Relaxed point defects in NbTaK2O6 (Cm)

Each is one defect in a periodic cell, named by the atoms that it adds and removes. Nearby atoms may have rearranged, and its site needn't be the most stable one. Unless it was free, the lattice is the bulk crystal's, which may come from another functional.

Ta in place of one O atom (K16Nb8O47Ta9, charge +3), loosely relaxed in r2SCAN:
80
Lattice="5.6601 5.6618 8.0042 5.6601 -5.6618 8.0042 5.6807 5.6618 -8.0089" pbc="T T T"
O 7.128 6.989 -4.36
O 7.062 4.244 -4.017
Ta 5.662 5.599 -4.001
K 5.646 2.84 -2.02
O 8.38 2.797 -1.971
K 8.5 5.644 -2.037
O 9.782 1.415 -0.068
O 6.869 1.508 0.018
Nb 8.46 2.93 0.047
O 9.832 4.244 0.011
O 7.024 4.298 -0.004
O 9.81 7.026 -0.013
Nb 8.503 8.43 -0.028
O 4.27 4.238 0.1
Nb 11.349 5.755 0.053
O 9.979 9.755 0.092
O 3.499 1.184 0.307
Ta 1.706 1.006 1.411
O 5.741 -0.012 2.05
K 8.493 0.027 2.039
O 11.216 0.194 2.006
K 5.611 2.803 2.027
O 8.415 2.82 2.036
K 8.476 5.668 2.024
O 11.275 5.692 2.03
K 11.356 8.528 2.04
K 11.11 3.046 2.068
K 3.406 -0.562 2.322
Ta 5.687 5.647 3.931
Ta 8.495 8.452 3.926
O 9.902 -1.4 3.976
O 4.215 1.391 3.992
Ta 2.867 2.816 3.984
O 7.01 4.239 3.981
O 9.83 4.279 4.034
O 9.878 7.105 3.986
O 7.097 -1.398 4.058
Ta 5.764 -0.002 4.106
O 7.063 1.413 4.077
O 9.882 1.469 4.073
Ta 8.512 2.842 4.054
O 12.66 4.231 4.058
Ta 11.338 5.661 4.064
O 12.702 7.046 4.055
Ta 14.194 8.408 4.101
O 4.31 -1.561 4.194
K 5.63 -2.822 6.025
O 8.458 -2.849 5.96
O 5.626 0.038 6.039
K 8.501 0.053 5.995
O 11.323 0.064 5.967
K 5.632 2.833 5.975
K 11.304 2.843 5.996
O 14.082 2.792 5.966
K 14.101 5.629 5.967
K 8.469 5.662 5.984
O 8.36 2.927 6.065
O 11.185 5.721 6.05
Nb 8.453 -2.656 7.85
Nb 16.749 5.68 7.84
O 6.968 -1.39 7.978
Nb 11.333 0.02 7.989
O 9.803 1.399 7.983
O 6.947 1.539 8.032
O 12.659 1.468 8.039
O 12.768 4.32 7.966
Nb 11.423 5.618 8.045
Nb 8.564 2.838 8.05
O 9.953 4.169 8.064
O 7.261 4.86 8.352
O 8.288 -2.804 10.016
K 8.452 -0.009 10.039
O 11.27 0.048 10.004
O 14.087 2.856 9.999
O 8.444 2.733 10.053
K 11.341 2.801 10.053
O 9.85 -1.447 11.977
O 12.701 1.419 11.991
O 9.842 1.345 12.064
O 11.323 0.002 13.962

Ta in place of one O atom (K16Nb8O47Ta9, charge +5), loosely relaxed in r2SCAN:
80
Lattice="5.6601 5.6618 8.0042 5.6601 -5.6618 8.0042 5.6807 5.6618 -8.0089" pbc="T T T"
O 7.112 7.014 -4.29
O 7.061 4.272 -4.063
Ta 5.622 5.599 -3.938
K 8.517 5.62 -2.062
K 5.661 2.819 -2.035
O 8.387 2.798 -1.981
O 9.811 1.406 -0.039
O 6.88 1.501 0.002
Nb 8.501 2.891 0.037
O 9.826 4.245 -0.002
O 7.032 4.289 -0.014
Nb 5.719 5.63 0
Nb 11.355 5.756 0.043
O 9.806 7.041 -0.01
Nb 8.472 8.377 -0.016
O 4.265 4.217 0.087
O 9.975 9.785 0.056
O 3.41 1.256 0.384
Ta 1.75 1.038 1.643
O 5.765 -0.022 2.028
K 8.493 0.036 2.045
O 11.28 0.346 1.993
K 5.626 2.778 2.027
O 8.405 2.825 2.03
K 8.497 5.642 2.037
O 11.269 5.705 2.023
K 11.366 8.511 2.034
K 11.072 3.087 2.067
K 3.465 -0.642 2.204
O 4.183 1.399 3.942
Ta 5.694 5.661 3.923
Ta 8.487 8.451 3.912
O 9.901 -1.39 3.955
Ta 8.498 2.848 4.049
O 7 4.248 3.995
O 9.823 4.282 4.044
O 9.869 7.117 3.996
O 12.695 7.059 4.048
O 7.099 -1.404 4.062
Ta 5.753 -0.006 4.094
O 7.049 1.416 4.064
O 9.875 1.458 4.082
Ta 2.87 2.857 4.059
O 12.669 4.246 4.075
Ta 11.328 5.67 4.06
Ta 14.188 8.41 4.092
O 4.303 -1.558 4.178
O 8.457 -2.867 5.985
K 5.625 -2.823 6.024
O 5.609 0.044 6.029
O 11.344 0.048 5.978
K 8.473 0.051 5.97
K 5.641 2.812 5.963
K 11.3 2.843 5.97
O 14.085 2.779 5.98
O 5.673 5.666 5.989
K 8.476 5.654 6.024
O 11.189 5.727 6.049
K 14.094 5.658 5.956
O 8.349 2.907 6.062
Nb 8.471 -2.616 7.839
Nb 16.732 5.619 7.839
O 12.811 4.312 7.945
O 6.985 -1.381 7.978
O 9.816 1.336 7.951
O 6.949 1.525 8.015
O 12.644 1.475 8.038
Nb 8.626 2.75 8.027
O 9.955 4.149 8.013
Nb 11.473 5.592 8.028
O 7.195 5.042 8.403
O 8.14 -2.817 10.024
O 11.286 0.036 9.996
O 8.443 2.703 10.023
O 14.095 2.849 9.992
K 8.435 -0.01 10.053
K 11.342 2.798 10.061
O 9.852 -1.438 11.969
O 12.702 1.424 11.993
O 9.847 1.342 12.057

Ta in place of one O atom (K16Nb8O47Ta9, charge +7), loosely relaxed in r2SCAN:
80
Lattice="5.6601 5.6618 8.0042 5.6601 -5.6618 8.0042 5.6807 5.6618 -8.0089" pbc="T T T"
Nb 5.717 5.698 -7.904
O 7.116 4.293 -3.899
Ta 5.671 5.623 -3.898
K 5.738 2.917 -1.983
O 8.592 2.91 -2.004
K 8.439 5.673 -1.935
Nb 5.716 0.232 -0.17
O 4.322 1.579 -0.05
O 1.399 1.366 0.041
O 7.171 1.365 -0.003
O 9.916 1.456 0.023
Nb 8.609 2.812 0.015
O 7.013 4.167 0.005
O 9.848 4.315 0.049
Nb 11.339 5.541 0.02
O 9.953 7.135 0.012
Nb 5.803 5.582 0.08
O 7.126 6.986 0.095
Nb 8.618 8.437 0.062
K 8.485 -0.051 2.05
O 5.416 0.049 2.038
K 5.648 2.843 2.04
O 8.48 2.829 2.02
K 11.343 2.768 2.04
O 11.308 5.679 2.025
O 11.261 -0.011 2.076
K 2.55 0.246 2.146
O 5.647 5.507 2.079
K 8.519 5.587 2.062
K 11.358 8.515 2.068
O 8.551 8.509 2.187
O 4.645 -1.602 3.674
Ta 8.547 2.786 3.944
Ta 11.352 5.549 3.937
O 7.055 1.288 3.98
O 9.866 1.405 4.036
O 9.92 4.231 4.009
O 12.761 4.287 4.019
O 12.796 7.074 4.004
O 9.874 -1.418 4.112
Ta 5.5 0.216 4.079
O 4.134 1.413 4.145
O 12.679 1.469 4.095
Ta 14.06 2.879 4.084
O 7.054 4.139 4.089
O 4.229 4.179 4.105
Ta 5.664 5.502 4.147
Ta 8.742 8.282 4.138
Ta 14.151 8.362 4.087
O 7.241 6.963 4.221
O 10.075 7.044 4.181
K 5.697 -2.918 6.009
O 8.401 -2.71 6.032
O 5.634 -0.134 5.956
K 8.499 -0.021 6.001
O 8.504 2.795 6.016
K 8.454 5.621 6.049
O 11.384 5.576 6
K 14.219 5.644 6.035
O 11.228 0.063 6.098
K 5.581 2.84 6.06
K 11.301 2.795 6.099
O 14.034 2.895 6.096
Nb 8.259 2.769 7.865
O 7.127 1.3 8.032
Nb 8.548 -2.748 8.067
O 6.966 -1.459 8.059
O 9.776 -1.279 8.051
O 6.902 4.136 8.051
O 15.374 4.312 8.08
O 9.476 4.697 8.185
O 10.059 2.117 8.45
O 12.055 4.078 8.461
Ta 10.317 3.885 9.596
K 8.557 0.027 10.046
O 8.461 -2.801 10.077
O 8.536 3.136 10.101
K 11.924 2.151 10.32
O 9.915 1.384 12.019
O 11.259 -0.059 14.073

Ta in place of one O atom (K16Nb8O47Ta9, charge -1), loosely relaxed in r2SCAN:
80
Lattice="5.6601 5.6618 8.0042 5.6601 -5.6618 8.0042 5.6807 5.6618 -8.0089" pbc="T T T"
Ta 8.454 2.831 -3.989
O 7.032 4.249 -3.997
O 2.87 2.757 -2.051
K 5.633 2.842 -1.975
O 8.397 2.82 -1.994
K 8.422 5.648 -1.973
O 9.88 7.079 -0.152
Nb 5.584 0.05 -0.017
O 4.218 1.413 0.041
O 9.818 1.385 0.048
Nb 8.464 2.829 0.046
O 7.011 4.24 0.038
O 9.818 4.232 0.043
Nb 11.249 5.733 0.004
O 7.015 1.417 0.056
K 2.783 0.022 2.011
K 8.455 -0.005 2.025
O 11.283 0.013 2.049
K 5.608 2.842 2.006
K 11.283 2.829 2.017
K 8.46 5.667 1.988
O 8.483 8.47 2.024
K 11.295 8.498 1.993
O 5.664 -0.04 2.087
O 2.816 2.801 2.086
O 8.424 2.827 2.065
O 11.315 5.647 2.06
O 9.855 -1.386 4.042
Ta 11.326 0.004 4.006
Ta 5.58 0.063 3.999
O 12.722 1.416 4.014
O 9.891 1.459 4.017
Ta 8.477 2.864 4.018
Ta 14.116 2.856 4.004
O 12.712 4.246 4.029
O 7.037 4.266 4.014
O 9.865 4.269 4.011
Ta 11.32 5.655 3.983
O 9.886 7.064 3.979
O 12.692 7.088 4.009
Ta 8.526 8.436 3.967
O 4.197 -1.408 4.072
O 7.047 -1.416 4.094
O 7.028 1.426 4.078
O 4.22 1.398 4.16
K 5.257 -3.179 6.042
O 11.336 0.037 6.005
K 8.816 0.353 6.034
K 5.635 2.878 6.028
O 8.469 2.905 6.014
K 11.302 2.864 6.032
O 14.091 2.865 6.002
K 8.448 5.669 6.027
O 11.285 5.672 6.008
K 14.098 5.654 6.033
Ta 6.97 -1.361 6.184
O 6.981 -4.228 8.004
Nb 8.418 -2.806 8.013
O 9.854 -1.355 8.009
Nb 11.307 -0.013 8.037
O 12.726 1.417 8.043
O 7.042 1.482 8.033
Nb 8.46 2.841 8.049
Nb 14.073 2.879 7.981
O 15.547 4.222 8.04
O 12.709 4.254 8.027
Nb 16.973 5.635 8.035
O 9.903 1.474 8.055
O 7.044 4.282 8.053
O 9.875 4.283 8.055
O 7 -1.379 8.22
K 8.462 0.013 10.026
K 11.291 2.843 10.03
O 11.281 0.019 10.058
O 8.457 2.863 10.069
O 9.871 -1.429 12.02
Ta 11.292 -0.018 12.012
O 9.821 1.397 12.025
O 12.67 1.442 12.049
O 11.247 -0.04 14.014

Ta in place of one O atom (K16Nb8O47Ta9, charge +4, atomic moments summing to 0.9 μB), loosely relaxed in r2SCAN:
80
Lattice="5.6601 5.6618 8.0042 5.6601 -5.6618 8.0042 5.6807 5.6618 -8.0089" pbc="T T T"
O 7.113 7.007 -4.334
O 7.062 4.254 -4.03
Ta 5.648 5.595 -3.977
K 8.513 5.629 -2.051
K 5.66 2.827 -2.026
O 8.388 2.794 -1.975
O 9.823 1.433 -0.045
O 6.878 1.505 0.01
Nb 8.497 2.891 0.046
O 7.039 4.298 -0.009
O 9.83 4.253 0.006
Nb 5.725 5.654 -0.012
O 9.81 7.043 -0.011
Nb 8.498 8.406 -0.02
O 4.273 4.221 0.089
Nb 11.356 5.747 0.053
O 9.947 9.798 0.091
O 3.452 1.226 0.346
Ta 1.708 1.054 1.513
O 5.744 -0.02 2.037
K 8.496 0.029 2.043
O 11.245 0.236 2.014
K 5.621 2.787 2.028
O 8.409 2.822 2.032
K 8.491 5.651 2.033
O 11.272 5.7 2.025
K 11.364 8.52 2.038
K 11.084 3.069 2.076
K 3.421 -0.598 2.266
Ta 5.69 5.651 3.921
Ta 8.491 8.451 3.919
O 9.899 -1.401 3.972
O 4.197 1.393 3.966
Ta 2.868 2.832 4.02
O 7.003 4.244 3.985
O 9.825 4.28 4.039
O 9.871 7.111 3.992
O 7.095 -1.402 4.06
Ta 5.757 -0.005 4.101
O 7.051 1.414 4.068
O 9.874 1.462 4.077
Ta 8.505 2.841 4.057
O 12.663 4.242 4.071
Ta 11.334 5.664 4.068
O 12.697 7.053 4.051
Ta 14.192 8.407 4.098
O 4.305 -1.56 4.181
O 8.454 -2.86 5.973
K 5.63 -2.821 6.024
O 5.614 0.043 6.032
K 8.489 0.052 5.977
O 11.331 0.055 5.975
K 5.638 2.818 5.969
K 11.304 2.84 5.98
O 14.082 2.785 5.97
K 14.1 5.643 5.965
K 8.476 5.655 6.005
O 11.183 5.727 6.05
O 8.353 2.918 6.061
Nb 8.474 -2.631 7.841
Nb 16.758 5.641 7.831
O 6.984 -1.379 7.975
O 9.804 1.358 7.965
O 6.946 1.532 8.022
O 12.645 1.483 8.038
Nb 8.605 2.777 8.038
O 9.949 4.162 8.042
O 12.786 4.317 7.956
Nb 11.448 5.601 8.04
O 7.223 4.969 8.363
O 8.2 -2.797 10.019
O 11.275 0.041 9.996
O 8.442 2.722 10.034
O 14.086 2.843 9.997
K 8.446 -0.011 10.051
K 11.341 2.801 10.06
O 9.849 -1.447 11.97
O 12.697 1.418 11.995
O 9.843 1.344 12.059
O 11.319 -0.002 13.971

Ta in place of one O atom (K16Nb8O47Ta9, charge +6, atomic moments summing to 0.7 μB), loosely relaxed in r2SCAN:
80
Lattice="5.6601 5.6618 8.0042 5.6601 -5.6618 8.0042 5.6807 5.6618 -8.0089" pbc="T T T"
O 7.144 6.975 -4.292
O 7.048 4.276 -4.088
K 8.523 5.616 -2.074
K 5.677 2.812 -2.034
O 8.397 2.8 -1.988
O 9.873 1.427 -0.039
O 6.908 1.487 -0.002
Nb 8.505 2.89 0.035
O 9.834 4.24 -0.004
O 7.054 4.289 -0.01
Nb 5.751 5.638 0.013
Nb 11.349 5.75 0.041
O 9.813 7.024 -0.01
Nb 8.476 8.359 -0.002
O 9.98 9.757 0.042
O 4.297 4.213 0.057
O 3.301 1.294 0.4
Ta 1.704 1.075 1.722
O 5.76 -0.021 2.012
O 11.236 0.399 2.007
K 5.65 2.775 2.027
O 8.41 2.82 2.028
K 8.507 5.631 2.05
O 11.275 5.702 2.021
K 11.368 8.485 2.04
K 8.481 0.04 2.058
K 11.032 3.119 2.085
K 3.459 -0.636 2.16
O 4.174 1.412 3.908
Ta 5.699 5.664 3.929
Ta 8.483 8.445 3.921
O 9.889 -1.399 3.955
O 6.999 4.25 3.999
O 9.868 7.116 4.004
O 12.696 7.057 4.044
O 7.093 -1.409 4.05
Ta 11.249 -0.083 4.09
Ta 5.747 -0.008 4.085
O 7.047 1.414 4.056
O 9.88 1.459 4.097
Ta 8.493 2.848 4.054
Ta 14.222 2.888 4.077
O 12.667 4.24 4.09
O 9.819 4.284 4.056
Ta 11.326 5.674 4.064
Ta 14.187 8.414 4.085
O 4.293 -1.545 4.155
K 14.094 5.673 5.948
O 8.466 -2.856 5.996
K 5.618 -2.818 6
O 5.61 0.037 6.021
O 11.349 0.033 5.985
K 8.461 0.055 5.962
K 5.647 2.795 5.957
K 11.307 2.839 5.965
O 14.104 2.776 5.982
O 5.661 5.652 5.997
K 8.479 5.652 6.038
O 8.345 2.9 6.064
O 11.196 5.728 6.053
Nb 8.514 -2.562 7.847
Nb 16.698 5.579 7.844
O 9.837 1.321 7.948
O 12.838 4.297 7.943
O 6.971 -1.436 7.976
O 6.966 1.493 8.011
O 12.647 1.477 8.016
Nb 8.647 2.724 8.02
O 9.956 4.151 7.999
Nb 11.506 5.569 8.022
O 7.163 5.131 8.421
O 8.058 -2.776 10.026
O 11.297 0.031 9.991
O 8.438 2.709 10.008
O 14.101 2.832 9.988
K 8.43 0.003 10.061
K 11.341 2.799 10.066
O 9.856 -1.427 11.962
O 9.852 1.349 12.045
O 12.703 1.422 12.003

Ta in place of one K atom (K15Nb8O48Ta9, charge +4), loosely relaxed in r2SCAN:
80
Lattice="5.6601 5.6618 8.0042 5.6601 -5.6618 8.0042 5.6807 5.6618 -8.0089" pbc="T T T"
O 7.033 4.232 -3.965
Ta 5.687 5.661 -4.026
K 5.631 2.823 -2.038
K 8.438 5.626 -2.017
O 8.417 2.774 -1.923
O 4.075 1.28 -0.126
Nb 11.223 0.009 -0.013
O 9.958 1.43 0.018
Nb 8.48 2.892 -0.017
O 9.892 4.249 0.011
O 7.054 4.253 0.047
Nb 5.695 5.678 -0.016
Nb 11.253 5.688 -0.036
O 9.87 7.069 -0.034
Nb 8.496 8.446 -0.039
O 9.984 9.859 0.038
O 1.575 1.312 0.149
O 7 1.42 0.122
Ta 3.054 0.252 1.129
K 8.51 0.017 2.044
O 2.914 2.171 2.037
K 5.644 2.845 2.028
O 8.481 2.812 2.032
K 11.307 2.803 2.03
K 8.465 5.656 2.037
O 11.267 5.694 1.993
O 8.487 8.476 1.999
K 11.338 8.521 2.047
O 11.269 0.05 2.075
O 4.952 0.124 2.055
O 6.979 -1.39 3.888
O 6.978 1.388 3.947
O 12.719 4.205 3.888
Ta 11.353 5.65 3.905
Ta 2.825 -2.816 3.98
O 9.839 -1.421 4.032
Ta 5.596 0.008 4.011
Ta 2.839 2.759 4.009
Ta 8.498 2.838 3.958
O 7.017 4.241 3.994
O 9.87 4.24 4.014
O 12.692 7.047 4.029
O 9.863 7.079 4.029
O 4.18 -1.448 4.13
O 9.835 1.421 4.081
O 12.671 1.404 4.123
O 4.188 1.409 4.275
K 8.457 5.657 5.841
K 8.455 0.045 5.937
K 14.182 5.652 5.93
K 5.618 -2.853 5.968
O 8.384 -2.765 6.021
O 5.674 -0.043 6.036
K 5.645 2.85 5.961
K 11.279 2.819 5.965
O 14.078 2.896 6.037
O 11.356 5.595 6.018
O 11.238 -0.039 6.078
O 8.393 2.917 6.076
O 5.698 5.604 6.075
Nb 8.429 -2.641 7.882
Nb 11.481 5.633 7.881
O 12.715 1.428 8.02
O 6.999 1.5 8.037
O 9.876 1.479 8.02
Nb 8.465 2.75 7.995
O 7.035 -1.406 8.136
O 9.87 -1.446 8.118
O 12.703 4.24 8.137
O 9.771 4.444 8.152
O 7.359 4.566 8.451
K 8.48 0.039 10.048
O 11.264 0.028 10.035
K 11.269 2.832 10.037
O 8.498 2.804 10.081
O 9.823 -1.469 11.946
Ta 14.162 2.84 11.913
Ta 11.319 0.014 11.963
O 12.683 1.419 12.021
O 9.857 1.386 12.088

Ta in place of one K atom (K15Nb8O48Ta9, charge +3, atomic moments summing to 0.9 μB), loosely relaxed in r2SCAN:
80
Lattice="5.6601 5.6618 8.0042 5.6601 -5.6618 8.0042 5.6807 5.6618 -8.0089" pbc="T T T"
O 7.032 4.233 -3.962
Ta 5.687 5.664 -4.02
K 5.633 2.825 -2.027
K 8.439 5.626 -2.004
O 8.42 2.779 -1.934
O 4.072 1.276 -0.134
O 9.947 1.415 0.02
Nb 8.479 2.857 -0.018
O 7.05 4.26 0.046
O 9.896 4.255 0.011
Nb 5.73 5.672 -0.02
Nb 11.207 5.68 -0.039
O 9.878 7.065 -0.037
Nb 8.492 8.47 -0.037
O 9.976 9.878 0.039
O 7.014 1.408 0.125
O 4.211 4.195 0.124
O 1.579 1.314 0.15
Ta 3.053 0.249 1.119
K 8.515 0.017 2.033
O 2.915 2.17 2.045
K 5.647 2.845 2.02
O 8.483 2.824 2.038
K 11.305 2.801 2.022
K 8.465 5.657 2.024
O 11.274 5.697 2
O 8.488 8.467 2.003
K 11.336 8.522 2.037
O 4.954 0.125 2.052
O 11.271 0.052 2.082
O 6.981 -1.391 3.88
O 6.981 1.389 3.941
O 12.721 4.204 3.883
Ta 11.357 5.651 3.906
Ta 2.826 -2.813 3.985
O 9.838 -1.422 4.028
Ta 5.599 0.008 4.016
Ta 2.84 2.759 4.016
Ta 8.499 2.841 3.963
O 7.016 4.241 3.993
O 9.872 4.242 4.014
O 12.694 7.049 4.029
O 9.864 7.08 4.032
O 4.184 -1.446 4.13
O 9.835 1.421 4.079
O 12.67 1.406 4.126
O 4.193 1.408 4.274
K 8.457 5.657 5.84
K 8.456 0.047 5.948
K 14.182 5.65 5.944
K 5.614 -2.853 5.979
O 8.38 -2.76 6.013
O 5.687 -0.045 6.023
K 5.641 2.847 5.974
K 11.28 2.818 5.98
O 14.078 2.892 6.025
O 11.355 5.595 6.012
O 11.224 -0.041 6.069
O 8.393 2.921 6.061
O 5.701 5.604 6.067
Nb 8.426 -2.635 7.887
Nb 11.472 5.635 7.882
O 12.707 1.418 8.017
O 7 1.522 8.044
O 9.869 1.489 8.024
Nb 8.459 2.737 7.991
Nb 16.891 5.667 7.989
O 7.039 -1.416 8.146
O 12.708 4.25 8.139
O 9.763 4.442 8.153
O 7.358 4.563 8.456
K 8.479 0.043 10.036
O 11.256 0.03 10.041
K 11.269 2.832 10.024
O 8.501 2.814 10.089
O 9.823 -1.469 11.944
Ta 14.163 2.84 11.917
Ta 11.317 0.015 11.961
O 12.682 1.419 12.021
O 9.857 1.386 12.089

Nb in place of one O atom (K16Nb9O47Ta8, charge +3), loosely relaxed in r2SCAN:
80
Lattice="5.6601 5.6618 8.0042 5.6601 -5.6618 8.0042 5.6807 5.6618 -8.0089" pbc="T T T"
O 7.097 7.027 -4.297
O 7.065 4.25 -4.018
Ta 5.659 5.6 -4.013
K 5.653 2.836 -2.026
O 8.392 2.792 -1.974
K 8.506 5.637 -2.044
O 6.89 1.5 0.015
O 9.863 1.464 -0.034
Nb 8.497 2.89 0.04
O 7.038 4.294 -0.003
O 9.82 4.265 0.012
Nb 5.702 5.651 -0.035
Nb 11.354 5.732 0.046
O 9.816 7.048 -0.005
Nb 8.497 8.412 -0.038
O 4.275 4.247 0.102
O 9.92 9.802 0.103
O 3.556 1.229 0.298
Nb 1.733 1.04 1.451
O 5.727 -0.009 2.049
K 8.488 0.019 2.033
O 11.201 0.156 2.028
K 5.623 2.801 2.022
O 8.417 2.818 2.035
K 8.48 5.659 2.026
O 11.273 5.688 2.029
K 11.349 8.515 2.03
K 11.114 3.033 2.059
K 3.366 -0.549 2.273
Ta 5.691 5.649 3.921
Ta 8.5 8.456 3.921
O 9.896 -1.407 3.992
O 4.199 1.395 3.981
Ta 2.868 2.829 3.991
O 7.012 4.241 3.985
O 9.835 4.272 4.032
O 9.872 7.102 3.992
O 7.088 -1.399 4.055
Ta 5.755 -0.008 4.093
O 7.052 1.415 4.073
O 9.872 1.462 4.075
Ta 8.507 2.84 4.051
O 12.662 4.244 4.071
Ta 11.335 5.663 4.059
O 12.698 7.054 4.054
Ta 14.193 8.406 4.092
O 4.3 -1.551 4.174
K 5.632 -2.827 6.015
O 8.446 -2.848 5.972
O 5.613 0.038 6.035
K 8.499 0.041 5.986
O 11.322 0.057 5.981
K 5.63 2.825 5.973
K 11.307 2.837 5.984
O 14.083 2.802 5.981
K 14.109 5.637 5.976
K 8.469 5.662 5.991
O 11.187 5.724 6.049
O 8.358 2.917 6.06
Nb 16.782 5.633 7.845
Nb 8.48 -2.655 7.855
O 6.954 -1.412 7.986
O 9.804 1.388 7.978
O 6.954 1.519 8.026
O 12.649 1.477 8.043
Nb 8.581 2.805 8.043
O 12.753 4.317 7.972
Nb 11.421 5.615 8.042
O 9.943 4.169 8.05
O 7.219 4.861 8.312
O 8.288 -2.743 10.037
K 8.455 -0.004 10.039
O 11.278 0.048 10.008
O 8.435 2.732 10.048
O 14.083 2.847 10.009
K 11.338 2.802 10.05
O 9.859 -1.438 11.99
O 12.699 1.422 12
O 9.841 1.35 12.055
O 11.309 0.005 13.969

Nb in place of one O atom (K16Nb9O47Ta8, charge +5), loosely relaxed in r2SCAN:
80
Lattice="5.6601 5.6618 8.0042 5.6601 -5.6618 8.0042 5.6807 5.6618 -8.0089" pbc="T T T"
O 7.076 7.05 -4.228
O 7.062 4.286 -4.07
Ta 5.617 5.602 -3.924
Ta 8.545 8.525 -3.933
K 8.516 5.623 -2.062
K 5.666 2.819 -2.033
O 8.392 2.804 -1.984
O 9.848 1.432 -0.03
O 6.897 1.495 0.001
Nb 8.51 2.884 0.031
O 7.034 4.288 -0.009
O 9.822 4.255 0
Nb 5.731 5.637 0.008
Nb 11.359 5.74 0.037
O 9.812 7.045 -0.006
Nb 8.481 8.378 -0.002
O 4.268 4.218 0.079
O 9.962 9.795 0.057
O 3.451 1.271 0.359
Nb 1.759 1.028 1.694
O 5.763 -0.022 2.025
K 8.492 0.036 2.041
O 11.272 0.33 1.998
K 5.629 2.779 2.025
O 8.406 2.826 2.031
K 8.499 5.641 2.038
O 11.27 5.701 2.025
K 11.367 8.51 2.032
K 11.077 3.076 2.067
K 3.465 -0.646 2.174
O 4.166 1.397 3.929
Ta 5.691 5.661 3.927
Ta 8.486 8.453 3.921
O 9.897 -1.393 3.96
Ta 8.495 2.847 4.043
O 7 4.251 3.996
O 9.827 4.278 4.043
O 9.866 7.117 3.996
O 12.691 7.067 4.047
O 7.094 -1.402 4.06
Ta 5.747 -0.005 4.083
O 7.039 1.42 4.061
O 9.863 1.451 4.081
O 12.676 4.257 4.077
Ta 11.328 5.673 4.052
Ta 14.188 8.414 4.081
O 4.299 -1.551 4.163
O 8.452 -2.863 5.986
K 5.624 -2.819 6.014
O 5.603 0.042 6.026
K 8.466 0.048 5.972
O 11.335 0.038 5.987
K 5.643 2.809 5.965
K 11.302 2.842 5.967
O 14.098 2.788 5.986
K 8.478 5.652 6.02
O 11.191 5.731 6.047
K 14.099 5.668 5.962
O 8.347 2.902 6.059
Nb 8.493 -2.621 7.845
Nb 16.747 5.606 7.841
O 12.806 4.308 7.942
O 6.974 -1.407 7.981
O 9.815 1.333 7.951
O 6.953 1.51 8.014
O 12.646 1.476 8.032
Nb 8.623 2.748 8.017
O 9.96 4.141 8.002
Nb 11.473 5.594 8.019
O 7.181 4.993 8.374
O 8.132 -2.806 10.019
O 11.284 0.037 9.998
O 8.443 2.701 10.023
O 14.092 2.848 9.995
K 8.436 -0.009 10.052
K 11.342 2.799 10.057
O 9.853 -1.436 11.971
O 12.699 1.425 11.994
O 9.846 1.347 12.055
O 11.327 0.009 13.991

Nb in place of one O atom (K16Nb9O47Ta8, charge +7), loosely relaxed in r2SCAN:
80
Lattice="5.6601 5.6618 8.0042 5.6601 -5.6618 8.0042 5.6807 5.6618 -8.0089" pbc="T T T"
Nb 5.718 5.696 -7.904
O 7.115 4.287 -3.902
Ta 5.671 5.627 -3.899
K 5.732 2.913 -1.979
O 8.588 2.906 -2
K 8.441 5.672 -1.937
Nb 5.73 0.22 -0.168
O 1.401 1.367 0.044
O 7.173 1.366 -0.008
O 9.917 1.456 0.025
O 4.32 1.566 -0.031
Nb 8.608 2.813 0.024
O 7.013 4.167 0.006
O 9.848 4.313 0.049
Nb 11.339 5.538 0.025
O 9.948 7.133 0.011
Nb 5.801 5.586 0.079
O 7.127 6.984 0.093
Nb 8.616 8.44 0.052
O 5.455 0.038 2.046
K 5.648 2.844 2.042
O 8.478 2.829 2.021
K 11.344 2.767 2.041
O 11.31 5.68 2.026
K 8.488 -0.05 2.051
O 11.264 -0.012 2.078
K 2.556 0.243 2.148
O 5.648 5.511 2.079
K 8.519 5.591 2.06
K 11.355 8.515 2.064
O 8.551 8.513 2.188
O 4.597 -1.579 3.699
Ta 8.546 2.79 3.949
Ta 11.353 5.552 3.939
O 7.058 1.294 3.989
O 9.868 1.406 4.036
O 9.92 4.232 4.008
O 12.759 4.286 4.022
O 12.793 7.071 4.01
O 9.873 -1.417 4.114
Ta 5.502 0.22 4.088
O 4.141 1.421 4.143
O 12.683 1.465 4.095
Ta 14.061 2.883 4.075
O 7.055 4.145 4.088
O 4.228 4.184 4.104
Ta 5.664 5.509 4.145
Ta 8.742 8.285 4.132
Ta 14.145 8.366 4.098
O 7.235 6.971 4.219
O 10.07 7.044 4.173
K 5.695 -2.917 6.013
O 8.404 -2.716 6.036
O 5.638 -0.136 5.958
K 8.502 -0.023 6.005
O 8.505 2.798 6.013
K 8.454 5.624 6.046
O 11.377 5.581 5.998
K 14.223 5.644 6.035
O 11.23 0.06 6.096
K 5.58 2.846 6.061
K 11.303 2.794 6.096
O 14.037 2.896 6.095
Nb 8.259 2.758 7.861
O 7.118 1.3 8.022
Nb 8.552 -2.756 8.061
O 6.968 -1.458 8.062
O 9.779 -1.286 8.052
O 6.912 4.14 8.053
O 15.381 4.311 8.08
O 9.48 4.69 8.179
O 10.048 2.081 8.428
O 12.082 4.081 8.429
Nb 10.305 3.879 9.609
K 8.556 0.028 10.044
O 8.459 -2.8 10.081
O 8.52 3.111 10.092
K 11.923 2.158 10.309
O 9.917 1.391 12.019
O 11.261 -0.057 14.073
